Crystal record: K5Sr2P3 (Fmmm)

K5Sr2P3 was derived from K5Sr2Sb3 (I4/mmm; itself a randomly generated crystal) by replacing Sb by P.

GPAW relaxed the cell in PBE, with GPAW's PBE PAW data sets, plane waves to 550 eV, Gaussian smearing of 0.02 eV. That geometry also served for the hybrid PBE0 (VASP) and PBE+D3(BJ) (VASP). A copy was also relaxed with the machine-learned potential MACE-MPA-0.

Computing times, on virtual CPUs of a shared server
Method | k-points | One run
PBE (GPAW) | 4×4×4 | 5.2 min on 8 CPUs
PBE+D3(BJ) (VASP) | 4×4×4 | not given
PBE0 (VASP) | 2×2×2 | not given
MACE-MPA-0 | n/a | under 1 s on 1 CPU
One run is the wall time to compute the 10-atom cell from scratch, at fixed geometry with those k-points, plus any analysis of its bands, orbitals and charges, which differs between methods.

A machine-learned potential finds that this structure, once disturbed, distorts and gains at least 10 meV per atom. The relaxed crystal lies within 0.1 Å of the higher symmetry I4/mmm. In a test of crystals so near a higher symmetry, about one in twenty had stopped over 1 meV per atom short of its minimum. The formation energy's elemental references include orthorhombic P.

The crystal is orthorhombic (Fmmm). Its primitive cell in POSCAR format:
K5Sr2P3
1.0
0.0181 -5.3437 0
-5.3437 0.0181 0
2.6809 -2.6809 -12.0166
K Sr P
5 2 3
Direct
0.9056 0.5944 0.1888
0.0944 0.4056 0.8112
0.5944 0.9056 0.8112
0.5 0.5 0
0.4056 0.0944 0.1888
0.25 0.25 0.5
0.75 0.75 0.5
0.3155 0.6845 0.369
0.6845 0.3155 0.631
0 0 0

Property | Method and value
Band gap (eV) | PBE gives 0.44, PBE0 gives 1.67, PBE+D3(BJ) gives 0.44
Formation energy (eV/atom) | PBE gives −0.506, MACE-MPA-0 gives −0.489
Volume per atom (Å³) | PBE gives 34.31, MACE-MPA-0 gives 33.00
Bulk modulus (GPa) | MACE-MPA-0 gives 21
Harmonic-mean electron mass (m_e) | PBE+D3(BJ) gives 0.183
Harmonic-mean hole mass (m_e) | PBE+D3(BJ) gives 0.64

In PBE the gap is direct; the valence edge is mainly P p; the conduction edge is mainly P s and K s.

At 0 K, MACE-MPA-0 finds no imaginary vibration in a supercell of 40 atoms.